Relaxed structures: F-43m BP(110) on Ia-3 La2O3(110)

6 cells of BP(110) on 1 of La2O3(110), with [1-14] along [1-1-1]; the film is strained by +2.2% and +2.2% in the plane and −0.5% along its normal. The learned potential PET-MAD placed the film on the substrate, for up to three pairs of terminations. DFT then relaxed up to 6 Å on each side of the interface, with the rest of the substrate held and the rest of the film rigid, and the same atoms of each slab alone.

The strained slab of F-43m BP(110) alone (84 B and 84 P atoms), relaxed in r2SCAN+rVV10:
168
Lattice="9.8162 0 0 -3.2721 9.2548 0 0 0 34.56" pbc="T T F"
P 1.68 0.046 6.837
P 6.042 1.589 6.836
P 0.589 3.132 6.838
P 4.952 4.673 6.837
P -0.501 6.216 6.839
P 3.86 7.758 6.837
B 0.254 1.277 7.287
B 4.615 2.819 7.288
B -0.837 4.362 7.288
B 3.526 5.904 7.287
B -1.928 7.447 7.288
B 2.435 8.991 7.287
B 2.76 0.427 8.51
P 8.707 0.796 8.507
B 7.12 1.971 8.509
P 3.254 2.338 8.509
B 1.668 3.514 8.51
P 7.617 3.881 8.509
B 6.031 5.056 8.509
P 2.164 5.424 8.509
B 0.577 6.598 8.512
P 6.527 6.967 8.509
B 4.939 8.14 8.51
P 1.075 8.508 8.509
P 1.66 0.043 10.103
B 0.036 1.203 10.112
P 6.024 1.583 10.103
B 4.402 2.746 10.112
P 0.57 3.126 10.103
B -1.053 4.287 10.113
P 4.933 4.669 10.103
B 3.31 5.828 10.114
P -0.523 6.21 10.104
B -2.144 7.374 10.113
P 3.842 7.752 10.104
B 2.22 8.914 10.114
B 2.756 0.427 11.702
P 8.747 0.809 11.701
B 7.118 1.97 11.702
P 3.295 2.352 11.7
B 1.665 3.511 11.702
P 7.655 3.896 11.702
B 6.027 5.055 11.702
P 2.202 5.437 11.702
B 0.573 6.596 11.702
P 6.565 6.98 11.701
B 4.936 8.139 11.702
P 1.112 8.521 11.701
P 1.66 0.041 13.297
B 0.033 1.2 13.297
P 6.023 1.583 13.297
B 4.396 2.743 13.297
P 0.57 3.126 13.297
B -1.058 4.285 13.297
P 4.932 4.668 13.297
B 3.305 5.827 13.297
P -0.521 6.21 13.297
B -2.148 7.37 13.297
P 3.842 7.753 13.297
B 2.214 8.912 13.297
B 2.76 0.429 14.89
P 8.75 0.812 14.89
B 7.122 1.971 14.89
P 3.296 2.354 14.89
B 1.669 3.514 14.89
P 7.659 3.897 14.89
B 6.032 5.056 14.89
P 2.205 5.439 14.89
B 0.578 6.599 14.89
P 6.568 6.982 14.89
B 4.941 8.141 14.89
P 1.115 8.524 14.89
P 1.66 0.041 16.482
B 0.033 1.2 16.482
P 6.023 1.583 16.482
B 4.396 2.743 16.482
P 0.57 3.126 16.482
B -1.058 4.285 16.482
P 4.932 4.668 16.482
B 3.305 5.827 16.482
P -0.521 6.21 16.482
B -2.148 7.37 16.482
P 3.842 7.753 16.482
B 2.214 8.912 16.482
B 2.76 0.429 18.075
P 8.75 0.812 18.075
B 7.122 1.971 18.075
P 3.296 2.354 18.075
B 1.669 3.514 18.075
P 7.659 3.897 18.075
B 6.032 5.056 18.075
P 2.205 5.439 18.075
B 0.578 6.599 18.075
P 6.568 6.982 18.075
B 4.941 8.141 18.075
P 1.115 8.524 18.075
P 1.66 0.041 19.667
B 0.033 1.2 19.667
P 6.023 1.583 19.667
B 4.396 2.743 19.667
P 0.57 3.126 19.667
B -1.058 4.285 19.667
P 4.932 4.668 19.667
B 3.305 5.827 19.667
P -0.521 6.21 19.667
B -2.148 7.37 19.667
P 3.842 7.753 19.667
B 2.214 8.912 19.667
B 2.76 0.429 21.259
P 8.75 0.812 21.259
B 7.122 1.971 21.259
P 3.296 2.354 21.259
B 1.669 3.514 21.259
P 7.659 3.897 21.259
B 6.032 5.056 21.259
P 2.205 5.439 21.259
B 0.578 6.599 21.259
P 6.568 6.982 21.259
B 4.941 8.141 21.259
P 1.115 8.524 21.259
P 1.66 0.041 22.852
B 0.033 1.2 22.852
P 6.023 1.583 22.852
B 4.396 2.743 22.852
P 0.57 3.126 22.852
B -1.058 4.285 22.852
P 4.932 4.668 22.852
B 3.305 5.827 22.852
P -0.521 6.21 22.852
B -2.148 7.37 22.852
P 3.842 7.753 22.852
B 2.214 8.912 22.852
B 2.765 0.432 24.439
P 8.755 0.815 24.443
B 7.128 1.975 24.439
P 3.301 2.357 24.443
B 1.675 3.517 24.439
P 7.664 3.9 24.443
B 6.037 5.06 24.439
P 2.211 5.442 24.443
B 0.584 6.602 24.439
P 6.573 6.985 24.443
B 4.947 8.145 24.439
P 1.12 8.527 24.443
P 1.62 0.029 26.04
B 0.028 1.202 26.05
P 5.982 1.572 26.04
B 4.391 2.745 26.05
P 0.529 3.114 26.04
B -1.062 4.287 26.05
P 4.892 4.657 26.04
B 3.3 5.83 26.05
P -0.562 6.199 26.04
B -2.153 7.372 26.05
P 3.801 7.742 26.04
B 2.21 8.915 26.05
B 2.971 0.506 27.275
B 7.334 2.048 27.275
B 1.881 3.591 27.275
B 6.244 5.133 27.275
B 0.79 6.676 27.275
B 5.153 8.218 27.275
P 8.761 0.818 27.721
P 3.308 2.361 27.721
P 7.67 3.903 27.721
P 2.217 5.445 27.721
P 6.58 6.988 27.721
P 1.126 8.53 27.721

The interface (84 B, 40 La, 60 O and 84 P atoms), relaxed in r2SCAN+rVV10:
268
Lattice="9.8162 0 0 -3.2721 9.2548 0 0 0 56" pbc="T T F"
La 4.711 0.272 7.144
O 0.89 4.561 7.088
O 4.1 2.507 7.156
O 7.115 6.402 7.288
La 4.948 6.988 7.349
La 1.665 2.4 7.376
O 2.652 7.501 7.368
La -1.365 4.477 7.534
O -0.659 2.122 7.625
O 2.568 0.045 7.699
La 1.816 5.771 8.864
O 5.628 8.332 9.031
O 5.627 0.937 9.118
O 4.325 5.663 9.071
La -1.796 7.83 9.154
La 4.753 3.272 9.251
O 7.13 3.611 9.347
O -0.551 5.779 9.348
O 2.262 3.368 9.396
La 8.031 1.32 9.462
O -0.788 9.168 10.946
O 2.236 6.903 11.011
La 4.723 7.082 11.043
La 4.898 0.006 11.249
O -0.532 2.456 11.169
La -1.616 4.638 11.249
O 7.094 6.813 11.299
O 7.343 0.053 11.542
La 1.826 2.185 11.459
O 4.312 2.358 11.459
La -1.45 7.966 13
O 7.095 3.458 13.071
O 4.314 5.945 13.086
La 8.367 1.421 13.229
O -0.551 5.642 13.161
La 1.822 6.048 13.229
O 2.231 3.675 13.296
O 0.895 0.901 13.386
O 0.895 8.362 13.371
La 4.722 3.602 13.457
O 4.167 9.246 14.932
La 7.994 4.759 15.004
O -2.488 7.166 15.022
O 4.056 2.019 15.143
La 1.636 2.314 15.232
La 4.908 6.941 15.232
O -0.784 2.609 15.322
O 2.488 6.716 15.443
O 5.649 4.636 15.533
La 1.822 9.123 15.461
La 8.367 1.025 17.008
O 2.377 3.726 17.079
O -0.895 5.52 17.093
O 1.041 0.953 17.168
La 4.722 3.207 17.236
La -1.823 7.834 17.236
O 0.551 8.241 17.304
O 5.993 1.169 17.393
O 5.503 7.937 17.379
La 1.45 5.916 17.464
O 5.76 4.558 18.939
O 8.775 2.271 19.029
La 1.45 2.446 19.011
La 4.908 0 19.24
La -1.636 4.627 19.24
O 2.721 7.071 19.15
O 3.823 2.184 19.329
O 0.784 4.697 19.54
La 5.095 6.809 19.468
O -2.231 6.984 19.45
La 5.093 3.354 21.04
O 5.998 1.037 21.148
O 0.527 8.05 21.058
O 1.07 1.38 21.194
La 1.83 6.016 21.235
La 8.357 1.451 21.255
O 4.142 5.53 21.32
O 5.519 8.333 21.263
O 7.463 3.785 21.41
La -1.845 8.245 21.451
La 4.714 0.114 22.98
O 3.982 2.487 23.046
O 1.061 4.577 23.122
O 7.339 6.697 23.178
La 4.899 6.903 23.239
La 1.629 2.256 23.348
O 2.482 7.256 23.302
O -0.751 2.16 23.455
La -1.402 4.579 23.557
O -0.916 9.245 23.602
O 4.094 5.19 24.596
O 5.88 0.964 24.769
O 5.708 8.493 24.773
La 1.877 5.803 24.975
O 7.014 3.563 25.067
O -0.388 6.171 25.137
La 4.834 3.131 25.192
La -1.886 7.878 25.155
La 7.987 1.268 25.263
O 1.903 2.572 26.247
B 2.327 2.685 27.548
P 4.024 1.501 27.826
P 2.917 4.642 27.845
P 1.824 7.686 27.81
P 8.35 3.058 27.882
P 7.218 6.135 27.862
P 6.156 9.213 27.901
B 0.414 8.926 28.235
B 6.891 4.269 28.259
B 1.492 5.842 28.279
B 5.795 7.357 28.306
B 8.018 1.213 28.359
P 1.27 2.292 29.362
B 0.735 0.393 29.512
P 6.634 0.723 29.521
B 5.041 1.883 29.502
B -0.343 3.424 29.508
P 5.537 3.798 29.494
B 3.954 4.986 29.508
P 0.123 5.347 29.486
B -1.46 6.536 29.495
P 4.453 6.885 29.524
B 2.882 8.066 29.509
P -0.959 8.452 29.478
B 2.333 2.668 31.027
B 7.814 1.13 31.104
P 3.954 1.511 31.086
P 8.346 3.052 31.084
B 6.717 4.211 31.086
P 2.868 4.587 31.086
B 1.253 5.755 31.1
P 7.243 6.139 31.08
B 5.627 7.309 31.102
P 1.778 7.678 31.09
B 0.166 8.844 31.097
P 6.167 9.231 31.09
B 0.706 0.356 32.688
P 6.691 0.738 32.682
B 5.059 1.898 32.68
P 1.243 2.281 32.654
B -0.388 3.44 32.685
P 5.6 3.822 32.677
B 3.969 4.977 32.681
P 0.145 5.365 32.684
B -1.483 6.522 32.683
P 4.509 6.905 32.682
B 2.882 8.067 32.682
P -0.944 8.447 32.682
B 7.792 1.123 34.277
P 3.966 1.506 34.277
B 2.339 2.666 34.277
P 8.329 3.049 34.277
B 6.702 4.208 34.277
P 2.875 4.591 34.277
B 1.248 5.751 34.277
P 7.238 6.134 34.277
B 5.611 7.293 34.277
P 1.785 7.676 34.277
B 0.157 8.836 34.277
P 6.148 9.219 34.277
B 0.703 0.352 35.869
P 6.693 0.735 35.869
B 5.066 1.895 35.869
P 1.239 2.278 35.869
B -0.388 3.437 35.869
P 5.602 3.82 35.869
B 3.975 4.98 35.869
P 0.149 5.363 35.869
B -1.479 6.522 35.869
P 4.511 6.905 35.869
B 2.884 8.065 35.869
P -0.942 8.447 35.869
B 7.792 1.123 37.462
P 3.966 1.506 37.462
B 2.339 2.666 37.462
P 8.329 3.049 37.462
B 6.702 4.208 37.462
P 2.875 4.591 37.462
B 1.248 5.751 37.462
P 7.238 6.134 37.462
B 5.611 7.293 37.462
P 1.785 7.676 37.462
B 0.157 8.836 37.462
P 6.148 9.219 37.462
B 0.703 0.352 39.054
P 6.693 0.735 39.054
B 5.066 1.895 39.054
P 1.239 2.278 39.054
B -0.388 3.437 39.054
P 5.602 3.82 39.054
B 3.975 4.98 39.054
P 0.149 5.363 39.054
B -1.479 6.522 39.054
P 4.511 6.905 39.054
B 2.884 8.065 39.054
P -0.942 8.447 39.054
B 7.792 1.123 40.647
P 3.966 1.506 40.647
B 2.339 2.666 40.647
P 8.329 3.049 40.647
B 6.702 4.208 40.647
P 2.875 4.591 40.647
B 1.248 5.751 40.647
P 7.238 6.134 40.647
B 5.611 7.293 40.647
P 1.785 7.676 40.647
B 0.157 8.836 40.647
P 6.148 9.219 40.647
B 0.703 0.352 42.239
P 6.693 0.735 42.239
B 5.066 1.895 42.239
P 1.239 2.278 42.239
B -0.388 3.437 42.239
P 5.602 3.82 42.239
B 3.975 4.98 42.239
P 0.149 5.363 42.239
B -1.479 6.522 42.239
P 4.511 6.905 42.239
B 2.884 8.065 42.239
P -0.942 8.447 42.239
B 7.792 1.123 43.831
P 3.966 1.506 43.831
B 2.339 2.666 43.831
P 8.329 3.049 43.831
B 6.702 4.208 43.831
P 2.875 4.591 43.831
B 1.248 5.751 43.831
P 7.238 6.134 43.831
B 5.611 7.293 43.831
P 1.785 7.676 43.831
B 0.157 8.836 43.831
P 6.148 9.219 43.831
B 0.709 0.356 45.418
P 6.698 0.738 45.422
B 5.071 1.898 45.418
P 1.244 2.281 45.422
B -0.382 3.441 45.418
P 5.607 3.823 45.422
B 3.981 4.983 45.418
P 0.154 5.366 45.422
B -1.473 6.526 45.418
P 4.517 6.908 45.422
B 2.89 8.068 45.418
P -0.937 8.451 45.422
B 7.788 1.126 47.03
P 3.926 1.495 47.019
B 2.334 2.668 47.03
P 8.288 3.038 47.019
B 6.697 4.211 47.03
P 2.835 4.58 47.019
B 1.244 5.753 47.03
P 7.198 6.123 47.019
B 5.606 7.296 47.03
P 1.744 7.665 47.019
B 0.153 8.838 47.03
P 6.107 9.208 47.019
B 0.915 0.429 48.255
B 5.278 1.972 48.255
B -0.176 3.514 48.255
B 4.187 5.057 48.255
B -1.267 6.599 48.255
B 3.096 8.142 48.255
P 6.704 0.741 48.7
P 1.251 2.284 48.7
P 5.614 3.826 48.7
P 0.16 5.369 48.7
P 4.523 6.911 48.7
P -0.931 8.454 48.7
